Relaxed structures from a DFT study of interstitial H near the interface of Si3N4 on Si(001)

They can include metastable forms and reference structures, such as a clean host or a free molecule. Learned potentials proposed many of the starting structures, and made any amorphous part.

A periodic cell (H19N72Si163, net moment 1 μB), relaxed in r2SCAN:
254
Lattice="11.5491 0 0 0 11.5491 0 0.5542 0.4135 28.1478" pbc="T T T"
N 6.869 3.53 0.022
Si 6.572 8.949 0.04
N 11.411 5.03 0.085
N 6.568 10.637 0.118
H 0.119 5.994 0.262
N 4.046 3.933 0.462
N 4.168 0.222 0.57
Si 9.729 0.457 0.786
Si 9.934 4.559 0.972
Si 9.729 8.467 0.967
Si 2.488 3.457 1.141
Si 5.65 3.797 1.208
Si 2.559 11.517 1.233
Si 2.826 7.724 1.322
Si 5.658 11.415 1.407
Si 5.221 7.833 1.542
Si 9.991 2.369 2.196
Si 2.136 5.663 2.338
Si 9.782 6.39 2.369
Si 5.897 5.807 2.502
Si 9.646 10.208 2.475
Si 6.009 1.917 2.569
Si 2.176 9.636 2.572
Si 2.279 1.803 2.699
Si 5.73 9.678 2.925
Si 8.068 2.16 3.692
Si 0.196 6.056 3.696
Si 0.214 2.148 3.78
Si 7.888 6.048 3.761
Si 0.111 9.884 3.762
Si 3.978 5.77 3.881
Si 7.841 9.85 3.944
Si 4.159 1.929 4.045
Si 3.853 9.734 4.215
Si 0.198 4.108 5.103
Si 7.961 4.067 5.087
Si 0.178 7.926 5.136
Si 0.178 0.226 5.186
Si 7.922 0.283 5.198
Si 7.871 7.886 5.229
Si 4.063 3.924 5.292
Si 3.965 7.698 5.31
Si 4.019 0.124 5.485
Si 6.057 4.009 6.519
Si 9.844 4.059 6.51
Si 6.045 0.207 6.646
Si 9.824 0.183 6.593
Si 2.077 4.029 6.556
Si 2.035 7.847 6.603
Si 5.949 7.837 6.584
Si 9.823 7.86 6.551
Si 2.025 0.205 6.68
Si 9.819 2.153 7.912
Si 2.066 5.935 7.949
Si 6.019 5.902 7.904
Si 9.832 5.949 7.935
Si 6.017 9.781 7.922
Si 9.822 9.772 7.947
Si 5.987 2.148 7.97
Si 2.045 2.154 7.984
Si 2.074 9.767 7.964
Si 4.067 5.903 9.201
Si 4.067 9.834 9.225
Si 4.013 2.16 9.292
Si 7.915 2.152 9.311
Si 11.691 2.152 9.347
Si 7.902 5.945 9.306
Si 11.73 5.929 9.342
Si 7.895 9.744 9.33
Si 11.73 9.749 9.356
Si 4.359 7.852 10.417
Si 4.02 0.189 10.595
Si 7.892 0.185 10.597
Si 11.71 0.178 10.627
Si 3.999 4.079 10.682
Si 7.881 4.066 10.712
Si 11.71 4.059 10.747
Si 7.878 7.822 10.73
Si 11.666 7.817 10.747
H 3.04 7.766 11.372
Si 5.951 0.226 11.919
Si 2.097 0.205 11.954
Si 5.912 4.084 12.041
Si 9.791 11.671 11.969
Si 2.102 4.087 12.1
Si 9.789 4.069 12.096
Si 5.962 7.831 12.103
Si 9.77 7.78 12.115
Si 1.774 7.832 12.399
Si 5.873 2.127 13.315
Si 9.796 2.056 13.27
Si 5.958 9.874 13.272
Si 2.135 2.104 13.357
Si 9.778 9.759 13.358
Si 2.026 9.909 13.399
Si 5.855 5.909 13.557
Si 9.781 5.912 13.602
Si 2.077 5.882 13.681
Si 7.843 2.018 14.533
Si 11.712 2.017 14.602
Si 4.035 10.019 14.582
Si 7.842 9.737 14.677
Si 4.015 2.192 14.794
Si 11.661 9.796 14.757
Si 7.784 5.843 14.921
Si 11.708 5.898 15.041
Si 4.01 5.926 15.128
Si 7.828 11.716 15.927
Si 4.103 8.22 15.982
Si 3.995 0.281 16.134
Si 7.853 3.741 16.08
Si 11.685 3.767 16.125
Si 7.754 7.865 16.148
Si 11.6 11.737 16.055
Si 11.816 7.976 16.264
Si 3.985 3.801 16.58
H 9.582 9.787 17.148
Si 9.642 0.681 17.312
Si 9.771 3.14 17.302
Si 9.718 8.299 17.32
Si 2.34 8.679 17.405
Si 6.01 11.699 17.393
Si 1.972 11.785 17.408
Si 5.894 8.53 17.47
Si 6.163 3.216 17.647
Si 1.797 3.304 17.741
N 6.059 10.131 18.188
N 2.096 10.245 18.267
N 6.273 1.548 18.457
N 1.624 1.637 18.494
N 2.76 7.432 18.555
N 5.648 7.372 18.742
H 6.373 6.661 18.802
N 9.799 3.999 18.881
N 6.647 4.333 18.947
N 1.334 4.527 18.944
H 11.571 7.176 18.918
H 6.791 10.095 18.908
N 4.015 5.097 19.437
Si 4.172 6.83 19.41
Si 9.912 11.154 19.419
N 11.118 9.889 19.45
Si 1.345 7.329 19.551
Si 9.81 8.711 19.624
Si 8.222 4.067 19.676
Si 11.328 4.248 19.761
Si 1.232 10.146 19.801
Si 0.778 1.364 20.058
N 8.736 10.073 20.137
N 10.664 0.868 20.236
Si 6.418 1.682 20.217
Si 5.368 4.298 20.19
Si 2.469 4.891 20.268
H 10.045 1.651 20.417
N 7.826 2.617 20.616
N 1.624 8.73 20.558
N 5.106 2.701 20.7
N 0.504 2.925 20.659
N 1.746 6.33 20.826
N 1.585 11.531 20.817
H 4.008 10.255 20.868
N 9.293 7.755 20.993
N 8.392 5.046 21.092
H 6.125 8.65 21.052
N 4.158 7.172 21.185
N 10.953 5.066 21.272
N 5.995 0.555 21.502
Si 2.581 7.725 21.533
H 6.521 5.788 21.604
Si 8.346 9.208 21.611
N 5.783 5.099 21.666
Si 9.597 6.146 21.686
N 6.62 9.207 21.747
N 3.095 4.371 21.814
N 3.991 10.391 21.881
Si 11.252 3.486 22.047
Si 8.301 3.583 21.997
Si 4.889 1.79 22.155
Si 4.288 5.703 22.213
Si 2.657 11.468 22.231
Si 5.703 10.567 22.292
N 3.175 1.57 22.363
N 9.788 2.773 22.381
H 11.601 8.762 22.49
Si 2.511 3.103 22.836
H 11.033 11.565 22.797
N 11.315 7.968 23.051
N 2.42 8.075 23.12
N 0.826 3.036 23.216
N 8.97 9.532 23.237
N 9.298 6.41 23.421
N 7.996 3.801 23.71
N 5.448 2.029 23.812
Si 9.826 8.077 23.833
N 2.107 10.832 23.808
N 10.901 11.517 23.808
N 8.23 0.937 23.853
Si 9.111 2.408 23.903
N 4.225 5.944 23.917
Si 1.112 7.425 23.935
N 6.058 10.819 24.001
N 1.364 5.782 24.09
H 4.446 7.917 24.243
Si 9.237 11.075 24.176
Si 2.678 9.242 24.321
Si 6.596 0.877 24.439
N 3.089 3.524 24.374
H 0.601 5.267 24.52
Si 8.397 5.32 24.479
Si 2.832 5.198 24.744
N 4.312 8.818 24.693
Si 11.991 2.737 24.839
Si 0.808 11.534 24.772
N 7.05 6.296 24.884
Si 5.502 5.636 25.017
N 10.284 2.504 25.072
Si 4.475 2.792 25.066
N 1.416 8.425 25.331
Si 5.568 9.765 25.286
N 1.302 1.479 25.531
N 10.108 8.389 25.556
N 5.247 4.134 25.789
N 11.954 4.078 25.9
N 8.821 10.832 25.853
N 9.123 4.881 26.009
N 11.898 10.707 26.143
N 6.588 1.005 26.184
Si 10.313 3.718 26.248
N 3.935 1.726 26.311
N 6.994 8.836 26.28
Si 11.674 9.029 26.263
Si 6.777 7.072 26.442
Si 8.83 9.22 26.353
N 2.822 5.335 26.484
N 4.76 10.575 26.521
N 5.201 6.516 26.569
Si 2.316 1.712 26.936
Si 5.048 0.63 26.997
H 4.051 10.033 26.998
Si 8.014 11.936 27.026
Si 4.45 5.059 27.069
Si 1.425 4.571 27.155
H 10.27 3.256 27.632
Si 8.594 5.082 27.678
N 7.801 6.582 27.686
Si 12.01 11.071 27.82
N 9.048 1.327 27.891
N 2.066 3.177 27.934
H 3.001 8.325 28.039
N 11.617 9.242 28.028
N 2.05 11.878 27.99
H 7.762 2.976 28.113
H 8.394 7.311 28.072
N 8.854 8.999 28.063

A periodic cell (H19N72Si163, charge +1), relaxed in HSE06:
254
Lattice="11.5491 0 0 0 11.5491 0 0.5542 0.4135 28.1478" pbc="T T T"
N 6.868 3.529 0.034
Si 6.555 8.941 0.021
N 11.414 5.006 0.109
N 6.548 10.628 0.118
H 0.091 5.982 0.251
N 4.041 3.941 0.466
N 4.151 0.218 0.569
Si 9.707 0.453 0.791
Si 9.924 4.549 0.973
Si 9.713 8.473 0.956
Si 2.488 3.457 1.137
Si 5.642 3.798 1.207
Si 2.545 11.516 1.228
Si 2.816 7.72 1.336
Si 5.637 11.404 1.402
Si 5.209 7.831 1.544
Si 9.961 2.364 2.208
Si 2.124 5.656 2.336
Si 9.769 6.389 2.362
Si 5.883 5.805 2.5
Si 9.628 10.206 2.476
Si 5.983 1.909 2.562
Si 2.164 9.637 2.574
Si 2.265 1.802 2.697
Si 5.71 9.674 2.924
Si 8.026 2.156 3.705
Si 0.181 6.051 3.688
Si 0.197 2.146 3.777
Si 7.872 6.049 3.758
Si 0.096 9.883 3.757
Si 3.963 5.769 3.876
Si 7.82 9.849 3.943
Si 4.142 1.929 4.047
Si 3.836 9.737 4.216
Si 0.174 4.107 5.097
Si 7.912 4.072 5.093
Si 0.161 7.924 5.125
Si 0.16 0.223 5.183
Si 7.883 0.273 5.21
Si 7.843 7.885 5.226
Si 4.04 3.926 5.29
Si 3.947 7.697 5.303
Si 4.001 0.125 5.487
Si 6.011 4.029 6.548
Si 9.809 4.039 6.485
Si 9.801 7.857 6.532
Si 9.798 0.191 6.581
Si 2.055 4.029 6.551
Si 2.016 7.847 6.592
Si 5.923 7.838 6.588
Si 2.007 0.21 6.679
Si 6.008 0.191 6.675
Si 9.805 2.152 7.912
Si 2.048 5.938 7.939
Si 5.953 5.93 7.945
Si 9.764 5.93 7.889
Si 9.775 9.775 7.918
Si 5.974 2.15 7.972
Si 2.036 2.157 7.982
Si 2.075 9.765 7.952
Si 5.965 9.758 7.958
Si 4.007 2.157 9.286
Si 7.904 2.153 9.31
Si 11.685 2.16 9.344
Si 3.996 5.939 9.279
Si 7.866 5.94 9.304
Si 11.671 5.871 9.266
Si 7.871 9.748 9.332
Si 4.018 9.79 9.297
Si 11.703 9.811 9.294
Si 11.407 7.823 10.521
Si 4.024 0.193 10.591
Si 7.885 0.189 10.597
Si 11.708 0.194 10.636
Si 4.005 4.065 10.683
Si 7.875 4.064 10.713
Si 4.069 7.846 10.665
Si 7.836 7.82 10.719
Si 11.709 4.063 10.754
H 1.083 7.551 11.527
Si 2.111 0.216 11.946
Si 5.951 0.227 11.923
Si 5.917 4.083 12.049
Si 9.787 11.68 11.965
Si 2.121 4.081 12.096
Si 9.789 4.069 12.091
Si 5.926 7.827 12.124
Si 9.714 7.786 12.137
Si 2.429 7.839 12.344
Si 5.884 2.126 13.319
Si 9.805 2.061 13.272
Si 5.986 9.88 13.282
Si 2.147 2.104 13.359
Si 9.794 9.775 13.357
Si 2.083 9.912 13.378
Si 5.897 5.901 13.576
Si 9.813 5.904 13.6
Si 2.198 5.869 13.683
Si 7.855 2.022 14.534
Si 11.727 2.025 14.595
Si 4.073 10.031 14.601
Si 7.867 9.74 14.691
Si 11.699 9.772 14.728
Si 4.031 2.193 14.798
Si 7.826 5.843 14.937
Si 11.772 5.93 15.004
Si 4.076 5.896 15.177
Si 7.859 11.725 15.93
Si 4.133 8.216 15.989
Si 11.646 11.729 16.023
Si 7.874 3.734 16.087
Si 11.727 3.786 16.104
Si 4.026 0.289 16.15
Si 7.783 7.869 16.157
Si 11.848 7.981 16.261
Si 4.013 3.784 16.603
H 9.629 9.808 17.115
Si 9.693 0.679 17.289
Si 9.805 3.149 17.291
Si 9.751 8.319 17.315
Si 2.367 8.684 17.406
Si 6.046 11.702 17.403
Si 1.995 11.787 17.407
Si 5.918 8.531 17.479
Si 6.187 3.203 17.663
Si 1.815 3.302 17.744
N 6.096 10.132 18.182
N 2.113 10.246 18.256
N 6.3 1.547 18.466
N 1.629 1.637 18.479
N 2.776 7.43 18.544
N 5.653 7.372 18.739
H 6.386 6.675 18.822
N 9.815 3.992 18.872
N 6.66 4.329 18.947
N 1.346 4.519 18.941
H 11.595 7.189 18.882
H 6.819 10.096 18.91
N 4.026 5.093 19.429
Si 4.18 6.827 19.413
N 11.144 9.884 19.434
Si 9.943 11.148 19.405
Si 1.363 7.33 19.538
Si 9.835 8.714 19.625
Si 8.238 4.064 19.676
Si 11.34 4.242 19.762
Si 1.255 10.148 19.795
Si 0.794 1.363 20.052
N 8.767 10.073 20.124
N 10.685 0.866 20.219
Si 6.431 1.692 20.229
Si 5.378 4.298 20.193
Si 2.481 4.891 20.264
H 10.066 1.64 20.433
N 1.645 8.727 20.543
N 7.837 2.625 20.619
N 5.116 2.703 20.703
N 0.516 2.921 20.657
N 1.751 6.329 20.814
N 1.607 11.533 20.803
H 4.014 10.253 20.881
N 9.309 7.761 20.987
N 8.406 5.05 21.085
H 6.133 8.649 21.07
N 4.16 7.166 21.182
N 10.96 5.06 21.267
N 6.005 0.567 21.51
Si 2.584 7.719 21.531
H 6.532 5.787 21.601
Si 8.363 9.216 21.603
N 5.79 5.104 21.661
Si 9.608 6.15 21.688
N 6.639 9.231 21.733
N 3.104 4.372 21.808
N 4.004 10.403 21.89
Si 11.259 3.483 22.044
Si 8.317 3.592 21.996
Si 4.895 1.793 22.16
Si 4.292 5.698 22.21
Si 2.666 11.475 22.232
Si 5.715 10.578 22.296
N 3.18 1.576 22.359
N 9.795 2.769 22.376
H 11.604 8.747 22.49
Si 2.514 3.107 22.833
H 11.024 11.576 22.806
N 11.314 7.953 23.046
N 2.415 8.078 23.114
N 0.832 3.045 23.214
N 8.981 9.54 23.228
N 9.289 6.418 23.417
N 8.011 3.806 23.703
N 5.447 2.027 23.817
Si 9.825 8.082 23.826
N 2.098 10.842 23.799
N 10.894 11.531 23.814
N 8.231 0.943 23.865
Si 9.119 2.41 23.902
N 4.227 5.941 23.913
Si 1.112 7.424 23.936
N 6.065 10.818 24.004
N 1.372 5.785 24.1
H 4.429 7.925 24.248
Si 9.235 11.079 24.182
Si 2.668 9.253 24.311
Si 6.595 0.877 24.446
N 3.088 3.521 24.374
H 0.615 5.271 24.54
Si 8.399 5.323 24.478
Si 2.838 5.195 24.747
N 4.3 8.83 24.689
Si 11.998 2.747 24.838
Si 0.803 11.544 24.77
N 7.047 6.287 24.891
Si 5.498 5.633 25.018
N 10.292 2.52 25.067
Si 4.471 2.786 25.068
N 1.405 8.441 25.319
Si 5.563 9.767 25.285
N 1.301 1.485 25.531
N 10.101 8.4 25.548
N 5.235 4.134 25.789
N 11.955 4.085 25.903
N 8.808 10.832 25.855
N 9.122 4.887 26.011
N 11.891 10.718 26.141
N 6.578 1.001 26.188
Si 10.315 3.725 26.249
N 3.93 1.719 26.311
N 6.986 8.832 26.281
Si 11.662 9.043 26.251
Si 8.822 9.221 26.349
Si 6.773 7.065 26.443
N 2.819 5.332 26.488
N 4.76 10.567 26.527
N 5.196 6.511 26.564
Si 2.313 1.711 26.936
Si 5.041 0.623 26.997
H 4.035 10.031 26.981
Si 8 11.93 27.03
Si 4.444 5.056 27.067
Si 1.426 4.566 27.16
H 10.259 3.246 27.632
Si 8.585 5.081 27.676
N 7.788 6.579 27.696
Si 11.994 11.076 27.818
N 9.027 1.32 27.904
N 2.07 3.175 27.937
N 11.597 9.255 28.018
N 2.031 11.883 27.995
H 7.76 2.975 28.123
H 8.387 7.311 28.066
H 2.989 8.32 28.056
N 8.838 8.994 28.058

A periodic cell (H19N72Si163, net moment 1 μB), relaxed in HSE06:
254
Lattice="11.5491 0 0 0 11.5491 0 0.5542 0.4135 28.1478" pbc="T T T"
N 6.86 3.532 0.031
Si 6.552 8.941 0.025
N 11.407 5.006 0.104
N 6.543 10.628 0.115
H 0.086 5.981 0.253
N 4.035 3.943 0.463
N 4.145 0.213 0.565
Si 9.701 0.452 0.794
Si 9.92 4.547 0.976
Si 9.71 8.471 0.959
Si 2.482 3.461 1.139
Si 5.634 3.8 1.207
Si 2.54 11.516 1.23
Si 2.809 7.722 1.339
Si 5.631 11.403 1.402
Si 5.202 7.83 1.544
Si 9.953 2.363 2.21
Si 2.119 5.658 2.34
Si 9.764 6.388 2.364
Si 5.876 5.806 2.503
Si 9.623 10.204 2.478
Si 5.97 1.911 2.558
Si 2.158 9.639 2.578
Si 2.259 1.803 2.696
Si 5.704 9.674 2.924
Si 8.009 2.159 3.697
Si 0.175 6.052 3.693
Si 0.191 2.146 3.777
Si 7.864 6.051 3.76
Si 0.09 9.883 3.762
Si 3.957 5.772 3.881
Si 7.812 9.85 3.944
Si 4.135 1.931 4.049
Si 3.831 9.737 4.22
Si 0.166 4.105 5.099
Si 7.9 4.068 5.089
Si 0.154 7.924 5.132
Si 0.149 0.226 5.185
Si 7.865 0.282 5.2
Si 7.836 7.886 5.23
Si 4.031 3.927 5.295
Si 3.939 7.699 5.312
Si 3.991 0.126 5.49
Si 9.795 4.037 6.479
Si 9.792 7.857 6.538
Si 9.776 0.199 6.566
Si 2.047 4.031 6.556
Si 6.004 4.03 6.553
Si 2.008 7.846 6.604
Si 5.917 7.837 6.596
Si 1.998 0.206 6.682
Si 5.998 0.188 6.679
Si 9.8 2.152 7.909
Si 9.761 5.921 7.886
Si 9.757 9.794 7.9
Si 5.969 2.148 7.976
Si 2.03 2.156 7.984
Si 2.037 5.934 7.952
Si 5.948 5.929 7.956
Si 2.055 9.767 7.963
Si 5.953 9.757 7.971
Si 4.001 2.154 9.293
Si 7.901 2.153 9.313
Si 11.68 2.159 9.348
Si 3.988 5.948 9.287
Si 7.87 5.946 9.307
Si 11.651 5.883 9.264
Si 7.869 9.742 9.333
Si 4.001 9.776 9.309
Si 11.66 9.806 9.272
Si 11.397 7.835 10.49
Si 4.019 0.186 10.596
Si 7.886 0.185 10.598
Si 11.709 0.181 10.626
Si 4.001 4.066 10.686
Si 7.875 4.067 10.713
Si 11.712 4.07 10.747
Si 4.069 7.841 10.692
Si 7.85 7.819 10.733
H 1.137 7.725 11.453
Si 5.952 0.222 11.926
Si 2.107 0.195 11.954
Si 9.793 11.675 11.964
Si 2.118 4.08 12.103
Si 5.918 4.084 12.051
Si 9.794 4.071 12.09
Si 5.928 7.827 12.113
Si 9.734 7.785 12.113
Si 2.5 7.82 12.412
Si 5.887 2.124 13.318
Si 9.81 2.059 13.269
Si 5.987 9.872 13.284
Si 2.152 2.095 13.355
Si 9.808 9.763 13.35
Si 2.118 9.893 13.393
Si 5.895 5.909 13.572
Si 9.822 5.913 13.592
Si 2.213 5.872 13.686
Si 7.86 2.019 14.533
Si 11.734 2.021 14.595
Si 4.087 10.048 14.619
Si 7.878 9.738 14.682
Si 11.716 9.772 14.719
Si 4.035 2.194 14.799
Si 7.832 5.842 14.925
Si 11.782 5.925 14.997
Si 4.075 5.888 15.176
Si 7.866 11.719 15.928
Si 4.137 8.215 15.98
Si 11.658 11.723 16.022
Si 7.879 3.736 16.085
Si 11.733 3.785 16.105
Si 4.043 0.301 16.165
Si 7.785 7.866 16.151
Si 11.854 7.979 16.254
Si 4.027 3.78 16.609
H 9.631 9.804 17.127
Si 9.702 0.677 17.284
Si 9.811 3.147 17.288
Si 9.756 8.313 17.309
Si 2.375 8.681 17.401
Si 6.057 11.701 17.408
Si 2.007 11.787 17.408
Si 5.918 8.529 17.474
Si 6.193 3.195 17.662
Si 1.824 3.297 17.742
N 6.105 10.128 18.184
N 2.122 10.245 18.26
N 6.322 1.541 18.476
N 1.632 1.634 18.485
N 2.783 7.43 18.549
N 5.662 7.376 18.748
H 6.391 6.673 18.821
N 9.819 3.989 18.875
N 6.667 4.326 18.95
N 1.351 4.516 18.945
H 11.6 7.188 18.884
H 6.839 10.088 18.898
N 4.032 5.095 19.435
Si 4.188 6.828 19.412
N 11.149 9.883 19.438
Si 9.948 11.147 19.398
Si 1.369 7.33 19.536
Si 9.84 8.71 19.617
Si 8.243 4.062 19.676
Si 11.345 4.24 19.76
Si 1.26 10.146 19.791
Si 0.794 1.36 20.05
N 8.771 10.071 20.12
N 10.686 0.861 20.226
Si 6.438 1.691 20.23
Si 5.385 4.296 20.19
Si 2.485 4.892 20.262
H 10.066 1.638 20.422
N 1.647 8.727 20.547
N 7.841 2.626 20.626
N 5.121 2.702 20.704
N 0.514 2.918 20.658
N 1.754 6.328 20.814
N 1.608 11.531 20.806
H 4.013 10.247 20.883
N 9.314 7.761 20.989
H 6.148 8.674 21.038
N 8.408 5.051 21.087
N 4.163 7.165 21.186
N 10.963 5.06 21.268
N 6.008 0.567 21.514
Si 2.586 7.716 21.53
H 6.534 5.784 21.604
Si 8.369 9.217 21.598
N 5.793 5.1 21.664
Si 9.611 6.15 21.686
N 6.643 9.232 21.73
N 3.104 4.371 21.808
N 4.006 10.403 21.891
Si 11.259 3.483 22.043
Si 8.318 3.595 21.998
Si 4.896 1.793 22.159
Si 4.295 5.696 22.208
Si 2.666 11.475 22.23
Si 5.718 10.578 22.293
N 3.182 1.575 22.36
N 9.796 2.773 22.382
H 11.603 8.738 22.478
Si 2.514 3.106 22.831
H 11.022 11.579 22.805
N 11.314 7.954 23.048
N 2.415 8.077 23.115
N 0.833 3.044 23.214
N 8.981 9.54 23.227
N 9.29 6.418 23.418
N 8.009 3.807 23.706
N 5.447 2.027 23.818
Si 9.824 8.083 23.825
N 2.099 10.842 23.8
N 10.893 11.531 23.813
N 8.23 0.944 23.866
Si 9.118 2.411 23.903
N 4.227 5.94 23.912
Si 1.113 7.425 23.936
N 6.067 10.816 24.003
N 1.371 5.785 24.099
H 4.429 7.924 24.244
Si 9.234 11.079 24.181
Si 2.668 9.253 24.311
Si 6.594 0.876 24.445
N 3.087 3.521 24.373
H 0.615 5.271 24.54
Si 8.4 5.323 24.479
Si 2.838 5.194 24.745
N 4.3 8.827 24.689
Si 11.997 2.747 24.837
Si 0.803 11.543 24.769
N 7.046 6.286 24.891
Si 5.496 5.632 25.018
N 10.29 2.518 25.069
Si 4.469 2.785 25.069
N 1.404 8.441 25.319
Si 5.563 9.765 25.284
N 1.299 1.485 25.53
N 10.099 8.4 25.547
N 5.232 4.133 25.79
N 11.954 4.086 25.9
N 8.805 10.831 25.853
N 9.121 4.885 26.013
N 11.889 10.719 26.14
N 6.575 1 26.187
N 3.927 1.719 26.31
Si 10.314 3.724 26.251
N 6.983 8.831 26.279
Si 11.66 9.044 26.251
Si 8.819 9.22 26.35
Si 6.771 7.065 26.442
N 2.816 5.334 26.486
N 4.755 10.567 26.521
N 5.194 6.511 26.562
Si 2.31 1.712 26.937
Si 5.038 0.621 26.996
H 4.037 10.028 26.982
Si 7.996 11.929 27.03
Si 4.44 5.057 27.067
Si 1.423 4.567 27.16
H 10.262 3.244 27.633
Si 8.582 5.08 27.678
N 7.788 6.58 27.693
Si 11.989 11.078 27.818
N 9.024 1.319 27.9
N 2.067 3.176 27.934
N 11.593 9.256 28.017
N 2.027 11.883 27.993
H 7.75 2.978 28.122
H 8.383 7.311 28.068
H 2.981 8.322 28.058
N 8.835 8.994 28.057
